Relaxed surfaces of GaIn4N5 (P21)

Miller indices refer to the conventional cell with roughly a = 9.2 Å, b = 5.6 Å, c = 6.0 Å, beta = 109.1°. A slab's termination, or an adsorbate's site, needn't be the most stable one. Unless it was free, the lattice is the bulk crystal's, which may come from another functional.

A (100) slab (4 Ga, 16 In and 20 N atoms), relaxed in r2SCAN+rVV10 with the first 16 atoms held:
40
Lattice="5.5917 0 0 0 5.9963 0 0 0 30.1349" pbc="T T F"
N 2.152 1.946 12.538
In 2.792 3.989 12.496
In 5.588 1.964 12.558
N 4.955 4.032 12.636
N 1.954 4.939 14.228
Ga 0.004 4.954 14.235
N 4.956 0.806 14.264
In 2.792 0.916 14.305
N 4.957 4.018 15.83
In 5.586 1.957 15.982
In 2.791 3.986 15.962
N 2.162 1.925 16.115
In 5.588 5.027 17.639
Ga 2.8 0.989 17.709
N 4.749 1.004 17.716
N 2.16 5.137 17.68
N 4.966 1.065 7.151
N 2.155 4.927 7.438
In 2.928 0.869 7.459
In 0.104 5.138 7.485
In 0.003 2.058 8.942
N 2.159 2.156 9
Ga 2.792 4.004 9.003
N 4.744 4.016 9.038
N 2.166 4.914 10.65
In 2.794 0.993 10.735
N 4.954 1.022 10.743
In 5.591 4.97 10.797
N 2.168 1.905 19.313
In 0.004 1.976 19.415
In 2.801 3.979 19.384
N 4.96 4.023 19.427
In 2.785 0.959 21.198
N 2.155 4.927 21.212
N 4.941 1.033 21.276
In 0.008 4.988 21.279
Ga 0.135 2.186 22.583
In 2.91 3.727 22.815
N 1.925 1.914 22.889
N 4.96 3.835 22.953

A (100) slab (4 Ga, 16 In and 20 N atoms), relaxed in r2SCAN+rVV10:
40
Lattice="5.5917 0 0 0 5.9963 0 0 0 29.9523" pbc="T T F"
N 2.156 4.904 7.116
N 4.945 1.049 7.301
In 2.893 0.841 7.36
In 0.114 5.102 7.381
N 1.935 1.952 8.907
Ga 5.575 1.964 8.875
N 4.941 3.812 8.917
In 2.779 3.918 8.911
N 4.948 1.036 10.512
In 2.779 0.996 10.659
In 5.574 4.966 10.663
N 2.154 4.923 10.768
In 5.575 2.039 12.316
N 2.146 2.153 12.361
Ga 2.785 4.001 12.372
N 4.737 4.014 12.391
N 2.146 4.921 13.978
In 2.78 0.992 14.063
N 4.934 1.01 14.084
In 5.575 4.964 14.126
In 2.779 3.99 15.827
N 2.138 1.948 15.868
In 5.576 1.965 15.889
N 4.942 4.033 15.975
N 4.942 0.805 17.591
In 2.779 0.919 17.637
N 1.941 4.94 17.561
Ga 5.581 4.953 17.581
N 4.95 4.031 19.185
In 5.575 1.962 19.293
In 2.778 3.988 19.289
N 2.152 1.922 19.44
N 4.731 1.006 21.045
In 5.575 5.036 21.042
N 2.145 5.142 21.035
Ga 2.779 0.994 21.077
In 0.098 2.117 22.593
In 2.91 3.852 22.572
N 2.149 1.908 22.651
N 4.952 4.05 22.836
